Relaxed structures from a DFT study of an O vacancy near the interface of amorphous HfO2 on amorphous Al2O3

They can include metastable forms and reference structures, such as a clean host or a free molecule. Learned potentials proposed many of the starting structures, and made any amorphous part.

A periodic cell (Al52Hf40O158), relaxed in r2SCAN:
250
Lattice="11 0 0 0 11 0 0 0 23.3476" pbc="T T T"
Al 3.353 7.166 0.004
O 0.799 4.52 0.136
Hf 0.093 6.559 0.233
Hf 1.238 9.508 0.327
Hf 4.739 2.298 0.429
O 2.462 0.174 0.517
O 9.715 3.082 0.496
O 3.799 5.457 0.516
O 7.164 7.263 0.609
Hf 8.213 1.845 0.795
Hf 4.559 9.994 0.959
O 10.096 8.233 1.138
Hf 8.11 8.947 1.077
O 1.788 7.612 1.152
O 4.468 7.83 1.313
O 8.64 10.985 1.458
O 7.521 4.975 1.574
O 1.034 1.944 1.665
Hf 5.4 5.821 1.836
O 6.358 9.83 1.787
O 5.105 3.759 1.944
O 4.447 1.151 1.996
O 10.231 5.646 2.001
Hf 0.115 3.775 2.138
O 0.918 9.868 2.336
O 7.1 1.765 2.602
O 3.473 9.935 2.635
Hf 2.386 0.725 2.743
O 1.685 4.413 3.035
Hf 2.937 7.995 3.053
Hf 10.704 8.338 3.135
O 8.483 9.035 3.156
Hf 8.473 5.263 3.319
O 3.946 6.278 3.308
Hf 7.423 10.895 3.359
O 9.583 3.479 3.517
O 6.637 6.462 3.476
Hf 5.325 2.631 3.65
O 1.219 7.181 3.683
O 3.515 1.829 4.122
O 9.458 6.961 4.168
O 7.125 3.966 4.326
O 1.293 0.857 4.429
O 9.002 0.557 4.474
O 4.544 4.226 4.597
Hf 2.639 5.161 4.595
Hf 7.495 7.931 4.719
O 6.388 9.747 4.707
O 3.246 8.524 4.941
Hf 8.425 2.509 5.038
O 10.808 9.156 4.964
O 6.486 1.554 5.134
Hf 10.802 0.105 5.473
O 1.936 3.515 5.556
Hf 5.748 5.55 5.625
O 7.78 6.046 5.737
O 5.79 7.581 5.849
O 1.356 6.054 6.031
Hf 4.67 9.278 6.006
O 4.208 0.259 6.06
Hf 2.661 1.629 6.086
O 10.084 5.082 6.11
Hf 10.555 7.18 6.074
O 10.319 2.084 6.169
O 8.612 8.606 6.207
O 3.843 5.862 6.452
O 1.45 0.019 6.817
O 8.13 3.173 6.895
O 4.369 2.81 6.979
Hf 0.665 4.128 6.999
Hf 5.682 1.235 7.167
O 0.945 8.207 7.303
O 9.935 10.62 7.397
O 7.761 0.819 7.486
O 6.305 5.006 7.505
Hf 8.451 5.108 7.472
Hf 2.583 6.952 7.642
Hf 7.955 9.831 7.57
O 5.913 10.113 7.667
O 1.629 2.428 7.819
O 9.621 6.923 7.845
O 3.729 8.694 7.824
Hf 9.456 1.796 8.07
O 10.096 3.806 8.405
O 1.524 5.335 8.388
Hf 0.678 9.934 8.351
O 3.893 0.784 8.641
Hf 4.903 4.03 8.601
O 6.029 2.356 8.903
O 4.145 5.901 9.277
O 0.023 0.819 9.356
O 8.423 9.241 9.361
Hf 4.311 9.926 9.403
O 8.401 5.479 9.525
Hf 2.243 1.656 9.595
O 3.208 3.516 9.667
O 2.154 10.34 9.734
O 2.254 7.312 9.913
Hf 9.459 7.328 9.853
O 0.019 8.681 9.905
O 8.88 2.179 9.977
O 5.825 8.45 9.996
Hf 2.208 5.234 10.279
O 5.887 10.944 10.398
O 0.807 3.791 10.543
Hf 9.607 4.05 10.504
O 5.645 3.987 10.766
Hf 4.569 7.131 10.847
Hf 5.638 1.894 10.856
O 10.556 6.047 10.995
Hf 7.275 9.602 11.053
O 3.753 1.499 11.224
O 3.671 8.953 11.217
Hf 10.221 0.837 11.277
Hf 1.554 8.884 11.336
O 8.401 7.863 11.481
O 1.316 1.447 11.569
O 8.275 0.269 11.753
O 8.274 4.429 12.032
Al 6.54 4.745 12.04
O 3.239 5.947 11.992
O 6.167 6.489 12.01
O 10.191 2.691 12.098
O 0.011 10.111 12.087
Al 0.898 3.173 12.21
Al 2.776 1.209 12.707
O 6.504 2.078 12.68
Al 10.773 6.269 12.755
O 1.145 7.445 12.813
Al 7.51 7.321 12.961
O 6.858 9.087 12.985
O 0.664 4.768 13.09
O 2.16 10.455 13.196
Al 8.154 1.325 13.312
O 2.275 2.909 13.342
O 9.095 6.329 13.548
O 4.284 0.639 13.626
Al 2.771 6.606 13.61
O 9.852 0.721 13.671
O 6.604 4.581 13.836
Al 0.369 10.662 13.855
Al 8.395 4.534 13.956
O 3.569 8.193 13.981
Al 5.658 1.544 14.175
Al 3.608 10.016 14.242
O 8.662 2.801 14.283
O 7.051 0.47 14.513
O 4.397 5.86 14.468
Al 1.553 4.085 14.66
O 6.778 7.289 14.724
Al 6.862 9.706 14.652
O 0.9 1.195 14.868
Al 10.253 2.107 14.899
Al 4.922 7.526 15.002
Al 5.411 4.604 15.113
O 1.974 5.837 15.056
O 10.858 9.624 15.195
O 10.867 3.797 15.334
O 5.207 9.494 15.284
O 5.254 2.793 15.379
O 8.257 9.166 15.597
O 8.452 5.19 15.777
O 3.104 10.81 15.76
Al 8.238 7.286 15.865
Al 2.225 1.343 16.021
O 2.439 3.197 15.97
O 10.012 7.065 16.189
O 9.688 1.201 16.311
Al 9.355 10.403 16.333
Al 10.28 5.173 16.417
Al 0.088 8.44 16.486
O 4.334 7.338 16.668
Al 2.313 6.254 16.793
O 5.882 4.885 16.862
Al 4.377 10.3 16.984
Al 5.543 2.391 17.15
O 1.658 7.917 17.135
O 5.341 0.717 17.332
O 7.285 2.844 17.349
Al 7.667 4.656 17.314
O 0.762 5.497 17.336
Al 8.552 1.648 17.55
O 7.392 7.165 17.464
O 10.379 9.682 17.617
O 8.048 10.97 17.587
O 2.523 1.55 17.73
Al 2.571 3.389 17.764
Al 5.647 7.618 17.794
O 9.622 4.374 17.92
O 3.229 5.173 17.885
O 5.555 9.333 18.013
O 2.992 10.071 18.184
O 4.447 3.163 18.401
Al 4.941 4.98 18.439
Al 2.153 8.656 18.668
Al 6.897 10.26 18.676
O 1.204 3.541 18.935
Al 0.195 5.046 19.013
O 9.174 2.05 19.121
O 7.653 5.128 19.053
Al 2.726 0.509 19.233
O 5.358 6.584 19.16
Al 8.046 6.979 19.249
Al 10.729 10.373 19.218
O 0.894 0.632 19.536
O 9.768 6.883 19.487
O 7.687 8.87 19.486
Al 8.857 3.842 19.57
O 0.719 8.988 19.662
O 1.159 6.256 19.946
O 3.103 7.923 19.927
O 6.745 0.437 20.076
Al 1.038 2.304 20.184
O 2.791 1.993 20.274
O 5.396 4.442 20.258
Al 4.018 3.214 20.374
Al 0.044 7.557 20.443
O 9.491 10.781 20.38
Al 8.307 1.283 20.519
O 10.304 4.235 20.53
O 3.826 10.65 20.52
O 7.878 3.047 20.847
Al 2.732 6.315 20.763
Al 5.768 6.099 20.968
O 7.309 6.99 20.984
O 3.025 4.538 21.107
Al 4.025 8.896 21.125
Al 5.327 0.319 21.242
Al 7.294 8.729 21.197
O 5.112 2.25 21.405
O 5.708 9.384 21.529
Al 6.426 3.5 21.631
O 4.369 6.976 21.703
O 0.524 2.422 21.896
Al 9.585 10.634 22.127
O 0.108 8.094 22.153
O 8.519 1.02 22.297
Al 10.419 3.88 22.338
O 6.436 5.109 22.399
O 1.984 6.359 22.411
O 8.431 9.315 22.426
O 9.486 5.549 22.709
O 3.162 8.976 22.763
Al 2.551 4.574 22.885
O 0.122 10.964 22.877
O 5.216 0.405 23.023
O 2.872 2.811 23.218
Al 1.394 1.564 23.27
O 6.667 2.736 23.287
Al 7.821 5.737 23.319

A periodic cell (Al104Hf80O315, charge +2), relaxed in HSE06:
499
Lattice="11 11 0 -11 11 0 0 0 23.3476" pbc="T T T"
Al 0.962 1.714 0.023
O 2.693 2.809 0.013
Al -3.044 5.439 0.02
O -4.483 13.633 0.034
Al 3.243 18.082 -0.002
O 0.783 4.581 0.063
Hf 0.136 6.649 0.09
Hf 0.023 17.655 0.12
O 0.727 15.537 0.151
Hf 4.801 13.247 0.377
O -3.543 18.421 0.429
O 3.764 5.451 0.518
Hf 1.264 9.544 0.454
Hf -6.093 9.551 0.519
O 2.426 11.218 0.636
Hf -6.434 13.244 0.609
O -1.331 14.071 0.556
Hf -9.593 9.747 0.677
O 3.552 16.387 0.661
O -3.209 6.985 0.789
Hf -2.822 12.83 0.816
O -0.482 2.476 0.918
Hf 8.403 13.017 0.901
Hf 8.253 9.081 1.035
Hf 4.648 9.932 0.973
O 1.817 7.576 1.112
O -0.661 8.433 1.079
Hf -2.707 8.84 1.057
O 1.78 18.653 1.121
O -0.671 19.522 1.116
O -6.529 7.605 1.299
O 4.508 7.803 1.314
O -9.244 11.752 1.321
O -2.735 4.284 1.395
O -2.324 10.985 1.482
O 8.71 11.118 1.498
O -3.588 16.097 1.595
O -4.516 9.675 1.656
O -7.683 9.879 1.694
O 6.462 9.86 1.748
O 1.037 13.016 1.739
O 5.256 14.711 1.839
Hf 5.27 5.758 1.948
O -0.597 5.951 2.007
O 4.524 12.21 2.036
O -5.973 14.743 2.013
O -0.781 16.874 2.049
Hf 0.091 14.87 2.123
Hf 0.065 4.062 2.166
O -6.461 12.182 2.249
Hf 4.874 16.649 2.252
O 1.119 9.665 2.498
O 3.6 9.986 2.643
O 7.174 12.796 2.629
O -3.811 12.76 2.703
O 1.118 20.618 2.714
Hf 2.467 11.781 2.782
Hf -8.189 8.204 2.913
O 1.724 4.25 3.022
O 1.659 15.518 3.015
Hf -0.267 8.071 3.116
Hf 2.905 8.088 3.063
O -2.445 8.942 3.122
O 8.531 9.02 3.141
Hf -2.639 5.213 3.223
O -4.387 6.355 3.208
Hf -8.245 11.398 3.155
Hf -0.351 19.15 3.166
O 3.868 6.322 3.333
Hf -3.461 10.846 3.281
Hf -2.614 16.297 3.344
Hf 7.479 10.918 3.352
O -1.427 14.575 3.516
O -4.431 17.491 3.528
O -1.323 3.642 3.637
Hf 5.373 13.621 3.61
O 3.771 17.62 3.621
O 1.311 7.019 3.718
Hf -5.649 13.653 3.764
O 1.306 18.159 3.803
O 3.526 12.951 4.131
O -1.626 6.838 4.183
O 4.566 15.474 4.2
O -3.859 3.967 4.272
O -7.584 9.622 4.266
O -7.409 12.845 4.346
O -3.879 14.976 4.329
O -1.612 17.938 4.27
O 1.33 11.856 4.447
O -1.996 11.524 4.492
O 9.021 11.594 4.495
O -9.689 11.901 4.475
Hf 2.558 5.231 4.616
Hf -3.584 7.888 4.633
O -4.599 9.768 4.602
O -6.479 15.299 4.613
Hf 2.405 16.371 4.629
Hf 7.435 7.971 4.736
O 6.385 9.792 4.676
O 3.193 8.636 4.926
O -0.197 9.036 4.908
Hf -2.562 13.502 5.032
O -0.243 20.101 4.981
Hf -2.541 2.543 5.063
O 6.484 12.609 5.132
O -4.519 12.63 5.266
Hf -0.174 11.021 5.446
O -5.449 7.6 5.543
Hf 10.819 11.082 5.478
O 1.893 3.58 5.622
O 1.882 14.621 5.572
Hf -5.426 5.581 5.69
Hf -5.333 16.62 5.681
O -3.437 6.119 5.772
O -3.31 17.09 5.806
O 5.731 7.659 5.862
Hf -6.315 9.441 5.903
Hf 4.618 9.351 6.016
O 1.245 6.075 6.076
Hf -0.555 7.225 6.135
O -2.492 8.632 6.085
O 4.172 11.343 6.059
Hf 2.61 12.702 6.08
O 1.224 17.133 6.139
O -0.719 2.101 6.201
O -1.031 5.165 6.222
O 8.543 8.639 6.239
O -6.82 11.341 6.214
Hf -8.371 12.722 6.23
O -0.715 13.029 6.152
O -0.991 16.12 6.19
Hf -0.589 18.248 6.184
O 3.74 5.972 6.401
O 3.7 16.913 6.438
O 1.419 11.032 6.817
O -2.936 3.221 6.894
O -9.602 11.049 6.873
O 4.386 13.921 6.928
O -2.882 14.158 6.897
Hf 0.588 4.181 7.039
Hf 0.607 15.167 7.049
O -6.661 13.857 7.081
Hf -5.301 12.294 7.231
Hf 5.654 12.298 7.17
O 0.859 8.216 7.343
O -1.073 10.565 7.347
O 9.879 10.645 7.395
O 0.86 19.248 7.379
Hf -2.663 5.156 7.511
O -5.076 10.09 7.514
O 7.718 11.855 7.52
O -4.775 16.014 7.537
Hf -2.626 16.097 7.509
O -4.811 5.08 7.561
Hf -3.036 9.814 7.557
Hf 7.904 9.867 7.611
O -3.246 11.794 7.615
Hf 2.503 6.995 7.668
O -7.334 8.74 7.66
O 5.861 10.167 7.658
Hf 2.479 18.001 7.747
O 3.66 8.748 7.815
O 1.597 13.452 7.816
O 1.554 2.486 7.892
O -1.577 7.054 7.859
O -1.517 17.962 7.917
Hf -1.583 1.821 8.1
Hf -1.546 12.792 8.078
O -0.979 3.826 8.434
O 1.467 5.373 8.424
Hf 0.656 9.963 8.379
O -0.948 14.794 8.431
O 1.457 16.345 8.445
Hf 0.587 20.987 8.416
O 3.855 11.838 8.643
O -7.157 11.812 8.715
Hf -6.117 15.047 8.711
Hf 4.85 15.043 8.672
O 5.975 13.377 8.932
O -4.976 13.372 8.975
O 4.104 5.922 9.309
O 4.077 16.914 9.308
O -0.047 0.829 9.392
O -2.635 9.266 9.378
O 8.379 9.28 9.4
Hf -6.78 9.914 9.373
Hf 4.269 9.964 9.408
O -0.018 11.802 9.355
O -2.635 5.507 9.546
Hf 2.198 12.675 9.617
O -2.642 16.456 9.562
O 3.157 3.55 9.711
O 2.131 10.376 9.748
Hf -8.803 12.698 9.661
O 3.149 14.537 9.698
O -8.9 10.346 9.754
O 2.226 7.343 9.927
Hf -1.588 7.37 9.883
O -5.264 8.46 9.942
O -0.016 8.713 9.926
Hf -1.596 18.335 9.913
O 2.217 18.344 9.9
O -2.149 2.196 10.013
O 5.774 8.48 9.999
O -2.108 13.162 10.002
O -0.034 19.689 9.958
Hf 2.161 5.266 10.309
Hf 2.143 16.239 10.326
O -5.211 10.928 10.375
O 5.841 10.962 10.41
Hf -1.43 4.075 10.527
Hf -1.439 15.038 10.538
O 0.771 3.803 10.562
O 0.766 14.771 10.564
O -5.421 14.97 10.823
O 5.588 14.995 10.791
Hf -6.481 7.152 10.868
Hf 4.524 7.167 10.868
Hf -5.419 12.87 10.901
Hf 5.586 12.897 10.891
O -0.485 6.069 11.006
Hf -3.803 9.615 11.047
O -0.481 17.037 11.017
Hf 7.218 9.616 11.086
O -7.381 8.971 11.214
O 3.632 8.986 11.226
O 3.698 12.504 11.242
Hf -0.852 0.877 11.325
Hf -0.835 11.844 11.307
O -7.313 12.537 11.268
Hf 1.518 8.916 11.368
Hf 1.494 19.914 11.383
O -2.661 7.891 11.486
O -2.656 18.878 11.514
O 1.256 1.462 11.599
O 1.266 12.438 11.578
O -2.796 11.269 11.759
O 8.208 11.29 11.783
O -2.782 4.442 12.036
Al -4.508 4.764 12.049
O 3.211 5.975 12.006
O -4.877 6.507 12
O 6.123 6.491 12.025
O 3.183 16.977 11.997
O -0.85 2.737 12.127
O -0.034 10.118 12.111
O -0.85 13.693 12.136
O -2.789 15.404 12.054
Al -4.515 15.747 12.073
O -0.04 21.136 12.11
Al 0.854 3.198 12.232
Al 0.854 14.159 12.234
Al -8.287 12.223 12.739
Al 2.723 12.195 12.727
O -4.552 13.052 12.711
O 6.434 13.083 12.714
Al -0.262 6.293 12.764
O 1.111 7.465 12.819
Al -0.272 17.254 12.781
O 1.087 18.446 12.828
Al -3.539 7.333 12.962
O -4.214 9.093 12.974
O 6.804 9.086 13.01
Al -3.54 18.318 12.987
O 0.652 4.805 13.084
O 0.652 15.768 13.087
O 2.112 10.443 13.214
O -8.893 10.457 13.208
Al -2.91 12.298 13.342
Al 8.082 12.337 13.344
O 2.218 2.919 13.363
O 2.219 13.883 13.366
O -1.946 6.345 13.54
Al 2.737 6.619 13.619
O -6.772 11.639 13.63
O 4.231 11.627 13.642
O -1.955 17.303 13.551
Al 2.715 17.6 13.629
O -1.204 11.71 13.674
O 9.806 11.752 13.661
O -4.441 4.615 13.836
Al -2.654 4.547 13.948
Al 0.316 10.654 13.883
O -4.458 15.55 13.858
Al 0.314 21.676 13.869
O -7.491 8.197 13.987
O 3.548 8.192 13.998
Al -2.662 15.506 13.967
Al -7.44 10.017 14.242
Al -5.394 12.524 14.196
Al 5.594 12.534 14.211
O -2.399 2.815 14.292
Al 3.562 10.012 14.271
O -2.407 13.773 14.304
O 4.349 16.869 14.445
O 4.365 5.854 14.516
O -4.015 11.439 14.535
O 6.998 11.469 14.531
Al 1.51 4.108 14.662
O -4.273 7.327 14.718
O 6.743 7.288 14.742
Al -4.195 9.667 14.656
Al 6.818 9.705 14.676
Al 1.501 15.057 14.677
O 0.849 1.196 14.879
Al -0.802 2.123 14.893
O 0.839 12.175 14.897
Al -0.809 13.083 14.91
O 1.949 5.851 15.05
Al -6.139 7.524 15.007
Al 4.89 7.521 15.031
Al -5.634 15.579 15.148
Al 5.355 15.616 15.1
O 1.933 16.805 15.062
O -0.2 9.616 15.213
O -0.195 20.624 15.192
O -0.184 3.815 15.297
O -5.856 9.494 15.29
O 5.17 9.491 15.318
O -0.199 14.778 15.304
O -5.801 13.74 15.435
O 5.198 13.824 15.363
O -2.796 9.163 15.611
O 8.216 9.167 15.614
O -2.604 5.222 15.756
O -7.915 10.836 15.758
O 3.059 10.799 15.783
O -2.601 16.166 15.782
Al -2.808 7.292 15.867
Al -2.808 18.282 15.884
O 2.397 3.203 15.96
Al 2.173 12.323 16.049
Al -8.81 12.358 16.003
O 2.371 14.175 15.999
O -1.028 7.071 16.186
O -1.037 18.04 16.168
Al 9.318 10.401 16.34
O -1.381 12.18 16.328
O 9.626 12.199 16.293
Al -0.762 5.2 16.377
Al -1.714 10.388 16.368
Al -0.796 16.13 16.408
Al 0.044 8.446 16.508
Al 0.031 19.418 16.465
O -6.719 7.298 16.661
O 4.307 7.367 16.704
Al 2.315 6.269 16.779
Al 2.227 17.197 16.802
O -5.135 15.874 16.867
O 5.815 15.864 16.86
Al -6.68 10.263 16.973
Al 4.382 10.324 16.993
O 1.623 7.914 17.14
Al 5.504 13.441 17.135
O 1.587 18.861 17.125
O 5.29 11.774 17.245
Al -5.5 13.328 17.196
Al -3.391 4.678 17.28
O 0.762 5.471 17.267
O 7.256 13.862 17.343
Al -3.36 15.58 17.31
O 0.686 16.418 17.32
O -3.682 7.161 17.447
O -3.779 13.79 17.359
O -5.684 11.648 17.521
Al 8.508 12.651 17.548
O -3.647 18.186 17.48
O -0.665 9.692 17.634
O -3.026 10.958 17.636
O 8.039 10.968 17.626
Al -2.494 12.624 17.581
O -0.65 20.665 17.605
Al 2.606 3.393 17.729
O -8.43 12.545 17.7
Al -5.42 7.585 17.793
Al 5.627 7.663 17.818
O 2.47 12.537 17.759
Al 2.502 14.369 17.794
O -1.393 4.395 17.862
O 3.23 5.179 17.878
O -1.47 15.27 17.896
O 3.165 16.151 17.906
O -5.549 9.287 17.987
O 5.593 9.383 18.062
O -8.08 10.012 18.151
O 3.007 10.071 18.198
Al 4.956 4.999 18.447
O -6.566 14.174 18.416
O 4.412 14.165 18.435
Al 4.885 15.969 18.449
Al 2.154 8.661 18.658
Al -4.298 10.331 18.658
Al 2.097 19.591 18.653
Al 6.982 10.214 18.768
O 1.246 3.499 18.902
Al 0.231 4.988 18.901
O -3.387 5.137 19.012
O 1.137 14.51 18.968
Al 0.086 15.997 18.996
O -3.429 16.069 19.043
O -1.821 2.087 19.09
O -5.679 6.555 19.175
O 5.364 6.606 19.172
Al -3.065 7.005 19.23
Al -0.299 10.373 19.234
Al -8.251 11.461 19.165
O -1.94 13.015 19.174
Al -2.993 17.919 19.226
Al -0.274 21.337 19.197
Al 2.705 11.498 19.254
O -1.258 17.686 19.294
O -1.351 7.021 19.389
Al -2.17 3.875 19.485
O 7.789 8.835 19.542
O -3.548 8.907 19.504
O -10.067 11.57 19.478
O 0.718 8.995 19.632
O 0.868 11.621 19.587
Al -2.241 14.793 19.61
O 0.653 19.91 19.637
O 1.118 6.25 19.868
O 3.088 7.922 19.93
O 1.119 17.191 19.89
O 3.062 18.866 19.91
Al 1.089 2.224 20.102
O 6.823 11.431 20.15
O -4.377 11.401 20.205
O -8.169 12.923 20.25
Al 1.022 13.29 20.233
Al -0.026 7.55 20.307
O 2.775 12.977 20.299
O 5.375 15.424 20.31
O -5.678 15.472 20.288
Al -0.069 18.439 20.298
O -0.696 4.343 20.352
O -1.555 10.752 20.394
O 9.547 10.855 20.37
Al 4.001 14.196 20.398
Al -7.034 14.251 20.356
O -7.115 10.565 20.457
O 3.845 10.637 20.521
Al 8.386 12.344 20.549
O -0.782 15.179 20.549
Al -2.778 12.241 20.568
Al 2.69 6.32 20.722
Al 2.661 17.261 20.748
O -3.096 3.094 20.813
O -3.231 14.011 20.909
Al -5.254 6.056 21.023
Al 5.76 6.105 20.978
O -3.747 6.984 20.987
O -3.67 17.955 20.978
O 2.933 4.521 21.112
Al -7.053 8.837 21.104
Al 4.031 8.888 21.131
O 2.974 15.5 21.14
Al -3.775 8.721 21.214
Al 5.353 11.275 21.237
Al 7.361 8.7 21.26
Al -5.857 11.515 21.257
O 5.114 13.23 21.419
O 5.739 9.347 21.506
O -5.997 13.32 21.468
Al 6.451 14.46 21.625
O -6.714 6.872 21.732
O 4.357 6.977 21.705
Al -4.648 14.494 21.744
O 0.474 2.493 21.76
O -5.385 9.168 21.862
Al -0.386 4.038 22.046
O -0.06 8.01 22.013
O 0.514 13.425 21.955
O -0.313 18.841 21.959
Al -1.416 10.612 22.132
Al 9.715 10.737 22.104
O -2.485 12.001 22.332
O 8.841 12.25 22.339
O 1.981 6.405 22.364
O -2.628 9.321 22.425
O 8.446 9.54 22.403
Al -0.645 14.866 22.366
O -4.596 16.119 22.436
O 1.883 17.358 22.38
O -4.51 5.048 22.451
O -1.43 5.35 22.645
O -7.935 8.954 22.693
O 3.179 8.999 22.796
O -10.686 10.963 22.803
O -1.562 16.449 22.766
Al 2.541 4.571 22.893
O 0.114 10.912 22.915
Al 2.455 15.509 22.893
O -6.128 11.385 23.026
O 5.165 11.35 23.008
O 6.763 13.589 23.234
O 2.887 13.78 23.247
Al 3.365 7.174 23.339
Al 1.393 12.605 23.344
Al -3.201 16.776 23.318
